Relaxed structures from a DFT study of an O vacancy near the interface of amorphous Al2O3 on amorphous In3GaZn2O8

They can include metastable forms and reference structures, such as a clean host or a free molecule. Learned potentials proposed many of the starting structures, and made any amorphous part.

A periodic cell (Al52Ga10In30O157Zn20, charge +2), relaxed in r2SCAN:
269
Lattice="11 0 0 0 11 0 0 0 26.1985" pbc="T T T"
Al 6.994 7.297 0.107
In 8.031 3.794 0.159
O 0.252 9.98 0.22
O 5.315 6.945 0.37
O 7.439 8.962 0.435
Zn 3.479 0.308 0.693
In 2.537 3.68 0.709
Zn 6.518 10.624 0.746
O 7.612 5.778 0.916
O 5.888 3.34 1.128
In 3.367 7.428 1.115
In 9.425 9.018 1.139
O 1.199 7.735 1.206
Ga 5.64 5.277 1.296
O 3.724 5.174 1.536
Zn 10.967 2.381 1.715
O 9.315 3.357 1.661
In 0.217 5.935 1.659
O 3.207 9.652 1.671
O 3.236 1.961 1.878
Zn 1.279 9.742 1.982
O 5.736 0.026 2.435
O 1.037 3.954 2.379
O 9.534 7.232 2.361
O 8.84 10.532 2.493
O 0.769 0.769 2.616
In 5.311 2.074 2.707
Zn 8.239 5.716 2.862
O 6.206 5.698 3.083
O 3.848 7.338 3.141
Ga 2.289 1.518 3.494
Zn 8.802 2.858 3.465
Zn 4.176 5.16 3.556
O 0.18 9.37 3.632
In 4.218 9.458 3.555
O 0.622 6.464 3.743
Ga 10.196 10.995 3.691
O 7.156 1.968 3.806
O 9.375 4.629 4.089
In 7.23 10.722 4.119
O 4.695 3.385 4.166
Ga 10.204 7.656 4.154
O 3.494 0.346 4.282
O 6.093 8.977 4.275
In 0.646 4.371 4.436
Zn 2.364 7.091 4.404
O 9.969 1.634 4.479
In 6.384 6.988 4.792
O 1.767 2.546 4.933
O 2.703 5.252 4.895
O 8.517 7.257 4.99
O 2.937 8.727 5.266
Zn 1.165 9.458 5.39
O 8.996 10.276 5.382
In 6.304 2.889 5.564
O 6.847 5.028 5.761
O 6.389 0.539 5.944
O 10.847 8.075 5.931
Zn 4.325 0.534 6.028
In 8.95 4.958 6.165
In 3.123 3.895 6.316
In 9.181 1.129 6.426
O 0.122 4.837 6.389
O 5.054 6.885 6.372
Zn 1.221 1.547 6.584
O 4.539 2.394 6.632
O 8.098 2.962 6.73
In 8.937 8.453 6.858
O 1.115 10.638 6.869
Zn 0.386 6.567 7.144
In 3.862 8.303 7.176
O 10.62 2.107 7.439
Zn 5.838 5.436 7.395
O 4.325 10.342 7.597
O 9.35 6.436 7.672
O 2.147 2.772 7.797
O 1.786 7.764 7.899
O 7.172 8.749 7.89
In 6.454 10.778 7.981
O 4.155 4.686 8.147
O 8.408 0.541 8.325
Ga 0.938 9.472 8.254
In 4.039 2.507 8.736
O 10.173 9.145 8.79
O 5.989 1.694 8.921
In 7.804 2.77 8.857
O 6.847 4.795 8.955
In 0.388 3.017 9.118
Zn 8.65 5.59 9.293
O 4.396 8.061 9.255
O 9.46 3.846 9.721
Zn 2.284 7.518 9.856
In 6.579 8.143 9.853
O 1.843 9.637 9.858
In 4 10.11 9.9
O 3.29 1.052 10.02
In 4.812 5.175 10.115
In 9.277 0.06 10.156
O 6.146 10.188 10.159
O 10.89 1.299 10.313
O 1.842 3.734 10.413
O 8.501 7.213 10.401
Ga 10.163 8.046 10.354
O 0.524 6.883 10.606
Zn 1.523 0.424 10.677
O 4.657 3.216 10.747
Zn 5.996 1.609 10.922
O 7.993 1.665 10.866
O 3.212 6.322 11.073
O 6.029 6.496 11.137
O 9.881 9.515 11.516
Ga 3.012 2.751 11.586
In 9.229 2.956 11.898
In 1.433 5.309 11.856
O 3.786 9.526 12.012
Zn 7.869 6.428 12.157
O 2.125 1.285 12.325
In 4.522 7.47 12.313
O 10.836 4.018 12.461
O 7.99 4.571 12.647
O 5.34 1.195 12.664
O 6.299 8.532 12.691
O 2.931 4.102 12.84
Zn 5.58 10.314 12.777
O 10.046 1.389 13.289
Ga 9.975 8.962 13.297
O 8.761 7.557 13.506
Ga 0.862 1.425 13.609
In 2.509 9.481 13.65
O 0.68 8.383 13.712
O 0.953 5.665 14.025
O 3.431 7.537 14.017
Ga 5.92 2.019 14.166
O 5.657 3.87 14.243
Al 0.007 4.223 14.186
Al 7.453 4.21 14.276
O 7.732 2.425 14.424
Zn 3.826 4.493 14.392
In 7.199 8.522 14.582
O 6.406 10.466 14.639
O 1.349 10.944 14.586
O 0.992 2.876 14.724
O 9.452 9.921 14.817
Al 0.818 7.102 14.941
In 9.181 1.079 15.199
O 9.579 4.429 15.231
O 7.332 5.679 15.361
O 3.134 9.408 15.731
O 10.269 7.261 15.843
O 5.287 1.572 15.891
O 4.094 5.798 15.921
Al 3.683 7.655 15.858
O 5.672 7.698 15.939
Al 9.02 5.999 15.964
O 1.969 6.919 16.237
Al 6.178 0.064 16.254
O 3.062 3.568 16.263
Al 9.822 8.955 16.298
Al 1.874 10.537 16.275
Al 5.81 5.891 16.401
Al 1.298 2.66 16.472
O 8.137 8.448 16.624
O 10.463 2.047 16.701
Al 2.443 5.242 16.733
O 7.86 0.397 16.758
O 2.132 1.17 16.849
Al 4.607 2.905 16.883
O 0.341 9.705 16.94
O 0.736 4.336 17.035
Al 9.816 3.643 17.23
O 5.787 4.215 17.203
O 5.55 9.863 17.376
Al 6.581 8.297 17.488
O 8.94 5.234 17.563
O 8.082 2.909 17.73
O 3.92 7.764 17.919
O 6.66 6.446 17.984
Al 7.332 4.488 18.057
O 2.617 10.292 18.197
Al 7.945 1.26 18.287
Al 4.123 9.446 18.323
O 4.267 2.074 18.372
O 2.59 5.328 18.508
Al 2.61 1.187 18.659
Al 0.893 9.608 18.665
O 1.474 2.588 18.812
Al 1.085 4.378 18.997
O 10.226 3.512 19.077
Al 2.847 6.97 19.078
O 6.513 0.644 19.157
O 6.902 8.604 19.244
O 9.308 0.839 19.341
O 1.464 8.047 19.301
O 10.212 9.04 19.277
Al 10.866 1.853 19.405
O 0.062 5.784 19.381
O 0.779 0.215 19.51
Al 7.281 6.891 19.702
O 7.585 4.76 19.806
Al 5.119 1.604 19.861
Al 9.482 5.045 19.904
Al 10.758 7.419 19.946
O 4.563 9.595 20.062
O 8.987 6.834 20.155
Al 6.351 10.041 20.23
Al 9.405 10.278 20.216
O 3.425 1.028 20.351
O 3.557 6.653 20.683
O 6.03 2.895 20.789
O 6.048 6.408 20.917
O 1.682 4.325 20.975
Al 6.304 4.649 21.149
O 7.917 10.167 21.107
O 0.284 1.895 21.207
Al 0.817 0.23 21.357
O 5.636 0.464 21.436
Al 3.845 10.623 21.383
O 9.934 4.549 21.569
Al 3.014 5.277 21.601
O 0.472 7.258 21.645
O 2.098 10.048 21.55
O 10.399 10.255 21.678
Al 4.868 7.488 21.818
Al 6.583 1.848 22.108
Al 1.227 3.016 22.084
O 6.002 8.812 22.124
O 4.397 4.325 22.166
Al 1.613 8.483 22.305
Al 0.265 5.603 22.503
O 7.263 4.785 22.666
O 3.315 8.18 22.673
Al 7.468 9.508 22.683
O 8.17 2.217 22.792
O 2.625 2.234 22.925
Al 8.929 4.163 22.983
O 2.171 5.833 23.096
O 3.909 10.826 23.253
O 0.774 0.395 23.433
Al 4.015 3.184 23.448
O 0.541 3.884 23.412
O 8.93 8.855 23.422
Al 10.356 10.018 23.425
O 4.947 6.521 23.5
O 5.469 2.098 23.58
O 9.883 5.917 23.598
Al 2.462 0.655 23.781
O 7.046 10.91 23.754
Al 3.281 6.954 23.933
O 0.67 8.821 23.858
Al 6.399 5.646 23.963
Al 5.357 0.331 24.072
Al 8.281 1.243 24.304
Al 9.187 7.32 24.283
O 7.484 6.893 24.648
O 9.682 0.23 24.652
O 9.284 3.627 24.693
Al 0.014 3.74 25.061
O 6.265 4.354 25.116
O 3.863 3.205 25.236
O 2.57 7.634 25.349
Al 0.399 0.529 25.394
O 2.222 0.476 25.474
Al 5.633 2.684 25.592
Al 0.85 8.294 25.637
O 7.345 1.874 25.652
O 5.141 0.621 25.81
O 10.104 7.679 25.753
O 0.336 2.221 25.955
O 0.873 4.883 26.098

A periodic cell (Al52Ga10In30O157Zn20, charge +2), relaxed in r2SCAN:
269
Lattice="11 0 0 0 11 0 0 0 26.1985" pbc="T T T"
In 8.051 3.79 0.128
Al 7.021 7.28 0.081
O 0.295 10.021 0.223
O 5.337 6.933 0.338
O 7.432 8.951 0.43
Zn 3.474 0.328 0.707
In 2.541 3.694 0.695
Zn 6.472 10.566 0.772
O 7.629 5.769 0.902
O 5.904 3.339 1.117
In 3.393 7.431 1.112
O 1.229 7.748 1.213
In 9.421 9.056 1.168
Ga 5.658 5.277 1.29
O 3.743 5.178 1.528
Zn 10.972 2.416 1.688
O 9.311 3.389 1.655
In 0.229 5.959 1.668
O 3.225 9.663 1.666
O 3.244 1.985 1.877
Zn 1.293 9.761 1.979
O 5.727 0.034 2.449
O 1.043 3.97 2.383
O 9.534 7.246 2.376
O 8.838 10.567 2.494
O 0.771 0.799 2.605
In 5.321 2.087 2.703
Zn 8.253 5.714 2.846
O 6.223 5.706 3.071
O 3.865 7.346 3.138
Ga 2.289 1.544 3.489
Zn 8.806 2.872 3.459
Zn 4.184 5.17 3.549
O 0.182 9.391 3.622
In 4.223 9.472 3.559
Ga 10.209 0.022 3.683
O 0.628 6.482 3.75
O 7.163 1.978 3.802
O 9.382 4.64 4.09
In 7.233 10.735 4.127
O 4.705 3.397 4.157
Ga 10.205 7.668 4.161
O 3.479 0.358 4.28
O 6.102 8.984 4.265
In 0.649 4.383 4.437
Zn 2.375 7.101 4.4
O 9.976 1.655 4.476
In 6.391 6.995 4.783
O 1.773 2.565 4.932
O 2.713 5.265 4.889
O 8.52 7.27 5.004
O 2.943 8.739 5.258
Zn 1.172 9.473 5.379
O 8.999 10.291 5.377
In 6.306 2.902 5.56
O 6.849 5.04 5.757
O 6.375 0.551 5.936
O 10.85 8.096 5.93
Zn 4.314 0.557 6.024
In 8.953 4.974 6.164
In 3.124 3.917 6.321
In 9.19 1.142 6.419
O 0.129 4.851 6.389
O 5.06 6.902 6.365
Zn 1.228 1.557 6.574
O 4.54 2.415 6.628
O 8.103 2.972 6.718
In 8.937 8.469 6.86
O 1.122 10.65 6.859
Zn 0.389 6.583 7.14
In 3.869 8.32 7.172
O 10.629 2.113 7.435
Zn 5.838 5.451 7.389
O 4.317 10.361 7.593
O 9.357 6.45 7.669
O 2.152 2.779 7.789
O 1.794 7.778 7.888
O 7.171 8.762 7.894
In 6.448 10.789 7.971
O 4.157 4.703 8.148
Ga 0.945 9.483 8.244
O 8.406 0.543 8.305
In 4.039 2.523 8.736
In 7.801 2.774 8.842
O 10.179 9.159 8.783
O 5.985 1.704 8.907
O 6.849 4.802 8.945
In 0.397 3.025 9.112
Zn 8.652 5.596 9.284
O 4.393 8.083 9.255
O 9.461 3.847 9.69
Zn 2.304 7.527 9.841
O 1.844 9.653 9.849
In 6.584 8.166 9.862
In 3.998 10.127 9.902
O 3.29 1.072 10.031
In 9.284 0.055 10.131
In 4.838 5.173 10.117
O 6.141 10.211 10.154
O 10.886 1.308 10.304
Ga 10.174 8.048 10.343
O 1.88 3.728 10.387
O 8.51 7.221 10.389
O 0.541 6.889 10.581
Zn 1.517 0.43 10.676
O 4.676 3.218 10.747
O 7.994 1.651 10.838
Zn 6.004 1.602 10.915
O 3.228 6.326 11.063
O 6.035 6.514 11.129
O 9.888 9.518 11.503
Ga 3.029 2.735 11.58
In 1.458 5.305 11.819
In 9.229 2.948 11.853
O 3.774 9.539 12.017
Zn 7.877 6.412 12.133
O 2.118 1.282 12.327
In 4.52 7.486 12.303
O 10.863 3.996 12.372
O 7.951 4.54 12.558
O 5.335 1.212 12.665
O 6.292 8.552 12.673
O 2.934 4.089 12.837
Zn 5.568 10.331 12.795
O 10.028 1.386 13.27
Ga 9.961 8.965 13.283
O 8.749 7.556 13.484
Ga 0.84 1.424 13.593
O 0.669 8.389 13.708
In 2.496 9.485 13.653
O 0.932 5.669 13.975
O 3.432 7.536 14.015
Al 10.974 4.232 14.093
Ga 5.911 2.068 14.154
O 5.692 3.911 14.237
Al 7.543 4.227 14.247
O 7.724 2.422 14.415
Zn 3.86 4.532 14.355
In 7.175 8.491 14.574
O 6.393 10.437 14.642
O 1.335 10.955 14.591
O 0.938 2.893 14.697
O 9.446 9.92 14.808
Al 0.8 7.09 14.916
O 9.464 4.497 14.967
In 9.149 1.07 15.18
O 7.305 5.723 15.32
O 3.096 9.396 15.737
O 10.251 7.249 15.823
O 5.265 1.571 15.868
O 4.081 5.782 15.922
Al 9.01 5.972 15.889
Al 3.666 7.644 15.858
O 5.65 7.691 15.949
Al 6.155 0.058 16.242
O 1.947 6.888 16.216
O 3.024 3.552 16.262
Al 9.804 8.944 16.283
Al 1.84 10.533 16.281
Al 1.251 2.662 16.432
Al 5.808 5.876 16.379
O 8.119 8.464 16.621
O 10.415 2.058 16.681
Al 2.425 5.222 16.728
O 7.832 0.4 16.757
O 2.062 1.173 16.868
Al 4.583 2.896 16.868
O 0.311 9.696 16.953
O 0.685 4.302 17.072
O 5.781 4.196 17.19
Al 9.793 3.575 17.376
O 5.53 9.857 17.375
O 8.926 5.16 17.463
Al 6.571 8.29 17.485
O 8.061 2.873 17.814
O 3.898 7.755 17.907
O 6.673 6.418 17.976
Al 7.322 4.476 18.051
O 2.595 10.286 18.197
Al 7.923 1.21 18.311
Al 4.103 9.436 18.319
O 4.247 2.051 18.356
O 2.568 5.316 18.504
Al 2.581 1.177 18.662
Al 0.873 9.59 18.676
O 1.449 2.569 18.881
Al 1.083 4.361 19.027
Al 2.839 6.957 19.071
O 6.497 0.588 19.178
O 10.192 3.482 19.178
O 6.891 8.572 19.247
O 1.447 8.018 19.285
O 10.207 9.014 19.312
O 9.3 0.812 19.362
O 0.03 5.743 19.423
O 0.764 0.19 19.548
Al 10.859 1.822 19.473
Al 7.279 6.859 19.701
Al 5.101 1.559 19.835
O 7.586 4.749 19.809
Al 9.468 5.031 20.018
Al 10.765 7.395 19.973
O 4.539 9.554 20.065
O 8.979 6.818 20.199
Al 9.403 10.255 20.242
O 3.418 0.994 20.343
Al 6.333 9.978 20.265
O 3.561 6.64 20.668
O 6.033 2.841 20.763
O 6.044 6.373 20.912
O 1.693 4.311 20.978
Al 6.254 4.608 21.135
O 7.912 10.151 21.124
O 0.272 1.875 21.261
Al 0.814 0.204 21.397
O 5.607 0.408 21.449
Al 3.828 10.59 21.387
Al 3.032 5.264 21.59
O 2.091 10.014 21.56
O 9.883 4.571 21.702
O 0.515 7.224 21.653
O 10.389 10.245 21.709
Al 4.873 7.464 21.802
Al 6.543 1.784 22.083
Al 1.273 2.991 22.085
O 4.429 4.303 22.122
O 6.023 8.781 22.08
Al 1.631 8.454 22.332
O 7.24 4.688 22.641
Al 0.326 5.587 22.591
O 3.342 8.158 22.677
Al 7.483 9.455 22.689
O 8.156 2.106 22.768
O 2.676 2.208 22.895
Al 8.809 3.862 22.905
O 2.248 5.8 23.108
O 3.896 10.791 23.276
O 0.791 0.387 23.448
Al 4.041 3.182 23.436
O 0.627 3.858 23.417
O 8.95 8.829 23.434
O 4.993 6.504 23.49
Al 10.373 9.996 23.451
O 5.478 2.066 23.567
Al 2.475 0.666 23.799
O 7.026 10.841 23.777
Al 6.445 5.619 23.942
O 10.239 6.034 23.854
Al 3.33 6.94 23.948
O 0.694 8.819 23.876
Al 5.343 0.303 24.087
Al 8.248 1.139 24.321
Al 9.267 7.323 24.334
O 9.269 3.667 24.62
O 7.551 6.849 24.628
O 9.686 0.206 24.659
Al 10.996 3.838 25.025
O 6.287 4.334 25.097
O 3.884 3.212 25.219
O 2.598 7.639 25.348
Al 0.401 0.573 25.401
O 2.228 0.575 25.494
O 7.355 1.871 25.628
Al 5.642 2.678 25.594
Al 0.867 8.308 25.655
O 5.146 0.618 25.82
O 10.095 7.771 25.829
O 0.275 2.275 25.922
O 0.894 4.904 26.116

A periodic cell (Al52Ga10In30O157Zn20), relaxed in r2SCAN:
269
Lattice="11 0 0 0 11 0 0 0 26.1985" pbc="T T T"
O 7.517 9.511 0.184
O 0.341 10.093 0.204
In 8.188 3.526 0.401
In 2.568 3.764 0.641
O 5.526 7.288 0.594
Zn 3.583 0.337 0.793
Zn 6.957 0.241 0.855
O 9.269 5.149 1.012
Ga 5.743 5.391 1.01
O 5.972 3.148 1.084
In 3.467 7.506 1.118
O 1.325 7.746 1.143
In 9.351 9.105 1.068
O 3.877 5.259 1.388
In 0.104 6.043 1.412
Zn 0.026 2.463 1.615
O 9.159 2.248 1.704
O 3.25 9.69 1.772
O 3.293 2.046 1.914
Zn 1.313 9.74 1.961
O 1.054 3.995 2.265
O 5.834 0.124 2.448
O 9.441 7.498 2.404
O 8.824 10.531 2.55
O 0.847 0.82 2.551
O 6.534 5.672 2.719
Zn 8.47 5.731 2.693
In 5.342 2.151 2.771
O 3.942 7.273 3.177
Zn 4.127 5.202 3.402
Ga 10.306 0.116 3.477
Ga 2.328 1.559 3.469
Zn 8.863 2.748 3.53
O 0.572 6.533 3.611
O 0.222 9.463 3.629
In 4.274 9.475 3.595
O 7.157 1.985 3.937
O 9.44 4.521 4.013
Ga 10.187 7.748 4.119
O 4.72 3.545 4.181
O 6.146 8.937 4.222
In 7.25 10.717 4.161
O 3.506 0.375 4.294
In 0.648 4.454 4.31
Zn 2.314 7.133 4.302
O 10.026 1.509 4.595
In 6.415 6.9 4.57
O 2.66 5.298 4.816
O 1.761 2.598 4.883
O 8.537 7.146 5.013
O 2.935 8.728 5.234
Zn 1.17 9.513 5.37
In 6.304 2.894 5.622
O 8.823 10.174 5.579
O 6.848 5.011 5.672
O 10.842 8.115 5.9
O 6.32 0.507 5.982
Zn 4.29 0.524 6.053
In 8.958 5.003 6.062
In 3.124 3.917 6.208
O 0.115 4.863 6.302
O 5.152 6.943 6.272
In 9.162 1.056 6.471
Zn 1.173 1.603 6.513
O 4.503 2.402 6.606
O 8.124 2.963 6.74
In 8.871 8.419 6.849
O 1.167 10.673 6.866
Zn 0.385 6.586 7.066
In 3.884 8.268 7.133
Zn 5.86 5.491 7.316
O 10.61 2.013 7.506
O 4.286 10.315 7.615
O 2.119 2.843 7.737
O 9.36 6.436 7.655
O 1.783 7.77 7.874
O 7.161 8.745 7.999
In 6.424 10.764 7.994
O 4.166 4.732 8.077
Ga 0.931 9.48 8.217
O 8.357 0.555 8.373
In 3.994 2.554 8.702
In 7.78 2.774 8.846
O 10.174 9.163 8.796
O 5.944 1.718 8.905
O 6.828 4.826 8.909
In 0.379 3.028 9.101
O 4.366 8.044 9.25
Zn 8.637 5.601 9.252
O 9.442 3.853 9.704
Zn 2.286 7.506 9.82
O 1.808 9.662 9.843
In 6.564 8.178 9.934
In 3.945 10.121 9.873
O 3.248 1.091 10.007
In 4.83 5.203 10.052
In 9.269 0.062 10.159
O 6.068 10.225 10.192
Ga 10.162 8.049 10.341
O 10.844 1.349 10.38
O 1.84 3.738 10.389
O 8.507 7.2 10.412
O 0.535 6.902 10.618
Zn 1.484 0.441 10.67
O 4.638 3.249 10.718
Zn 5.961 1.624 10.915
O 7.957 1.659 10.867
O 3.208 6.306 11.057
O 6.021 6.492 11.157
O 9.856 9.512 11.519
Ga 3.004 2.742 11.562
In 9.244 2.932 11.847
In 1.434 5.303 11.846
O 3.727 9.531 12.007
Zn 7.882 6.367 12.14
O 2.097 1.29 12.324
In 4.489 7.476 12.296
O 10.85 3.993 12.424
O 7.957 4.511 12.593
O 5.306 1.231 12.683
O 6.25 8.577 12.663
O 2.902 4.071 12.848
Zn 5.517 10.348 12.784
O 10.012 1.388 13.301
Ga 9.917 8.956 13.297
O 8.697 7.555 13.493
Ga 0.831 1.432 13.607
In 2.455 9.462 13.645
O 0.62 8.373 13.729
O 0.908 5.655 14.017
O 3.401 7.524 14.004
Ga 5.883 2.044 14.205
O 5.677 3.89 14.242
Al 10.957 4.212 14.152
Al 7.527 4.2 14.278
Zn 3.843 4.48 14.367
O 7.694 2.399 14.47
In 7.126 8.501 14.574
O 1.312 10.943 14.582
O 0.927 2.872 14.744
O 6.338 10.446 14.671
O 9.4 9.91 14.82
Al 0.746 7.082 14.945
O 9.44 4.484 15.025
In 9.138 1.066 15.215
O 7.274 5.69 15.351
O 3.061 9.379 15.721
O 5.234 1.563 15.931
O 4.04 5.758 15.901
Al 8.965 5.957 15.95
O 10.202 7.242 15.855
Al 3.635 7.628 15.851
O 5.614 7.672 15.938
O 1.915 6.882 16.221
Al 6.136 0.054 16.29
O 2.997 3.517 16.295
Al 9.759 8.947 16.308
Al 1.816 10.516 16.273
Al 5.761 5.84 16.387
Al 1.221 2.636 16.505
O 8.073 8.452 16.623
O 10.382 2.053 16.698
Al 2.365 5.188 16.695
O 7.819 0.385 16.794
O 2.047 1.134 16.89
O 0.278 9.711 16.941
Al 4.527 2.857 16.964
O 0.634 4.313 17.043
O 5.724 4.171 17.225
Al 9.771 3.577 17.398
O 5.49 9.84 17.398
O 8.878 5.157 17.531
Al 6.529 8.267 17.488
O 8.03 2.88 17.827
O 3.848 7.744 17.866
O 6.606 6.402 17.966
Al 7.253 4.45 18.116
O 2.583 10.249 18.224
Al 7.904 1.224 18.346
Al 4.079 9.398 18.348
O 4.191 2.026 18.467
O 2.537 5.304 18.451
Al 2.524 1.129 18.723
Al 0.824 9.619 18.679
O 1.419 2.582 18.815
Al 2.699 6.963 18.953
Al 1.099 4.377 19.092
O 6.455 0.617 19.176
O 10.179 3.498 19.195
O 1.313 7.998 19.167
O 6.807 8.55 19.248
O 10.141 9.1 19.287
O 9.317 0.89 19.368
Al 10.873 1.861 19.542
O 0.026 5.754 19.469
O 0.783 0.219 19.554
Al 7.193 6.817 19.692
O 7.479 4.742 19.877
Al 10.646 7.444 19.918
Al 5.052 1.56 19.983
Al 9.415 5.042 19.971
O 8.903 6.815 20.038
O 4.518 9.367 20.143
Al 6.361 10.014 20.281
Al 9.463 10.365 20.27
O 3.32 0.889 20.422
O 3.413 6.793 20.557
O 1.832 4.32 20.914
O 5.913 6.403 20.877
O 5.872 2.844 21
O 7.949 10.221 21.068
O 0.428 1.918 21.281
Al 6.11 4.647 21.332
Al 4.811 7.779 21.299
O 5.532 0.368 21.39
Al 0.956 0.208 21.455
O 2.058 9.824 21.547
Al 3.778 10.481 21.494
O 0.126 7.436 21.633
O 9.796 4.649 21.662
Al 2.92 5.516 21.659
O 10.404 10.438 21.735
O 6.147 8.792 21.993
Al 1.367 3.1 22.104
O 4.343 4.615 22.249
Al 6.456 1.653 22.339
Al 1.67 8.163 22.395
Al 0.087 5.765 22.551
O 3.606 8.281 22.583
O 8.13 2.26 22.688
Al 7.548 9.578 22.657
O 7.154 4.857 22.846
O 1.867 6.321 22.821
O 2.766 2.398 23.003
Al 8.76 4.033 22.958
O 0.628 4.053 23.342
O 3.979 10.858 23.332
O 1.016 0.419 23.439
Al 10.452 10.035 23.432
Al 4.126 3.406 23.527
O 8.99 8.932 23.456
O 6.981 0.059 23.573
O 5.572 2.409 23.708
O 9.843 5.918 23.827
Al 2.659 0.845 23.895
O 0.723 8.815 23.864
O 5.01 6.514 24.111
Al 6.557 5.814 24.235
Al 4.115 7.959 24.22
Al 8.516 1.496 24.274
Al 9.236 7.421 24.417
Al 5.402 10.577 24.407
O 9.823 0.342 24.571
O 9.296 3.359 24.591
O 7.518 7.212 24.782
Al 0.02 3.894 24.97
O 3.987 3.361 25.308
Al 0.514 0.641 25.372
O 2.808 8.143 25.359
O 2.329 0.658 25.574
Al 5.616 2.449 25.591
O 6.636 4.764 25.644
Al 0.987 8.45 25.631
O 7.421 1.761 25.651
Al 6.435 8.312 25.701
O 5.15 0.658 25.822
O 10.229 7.804 25.816
O 0.419 2.366 25.86
O 1.015 4.978 25.962
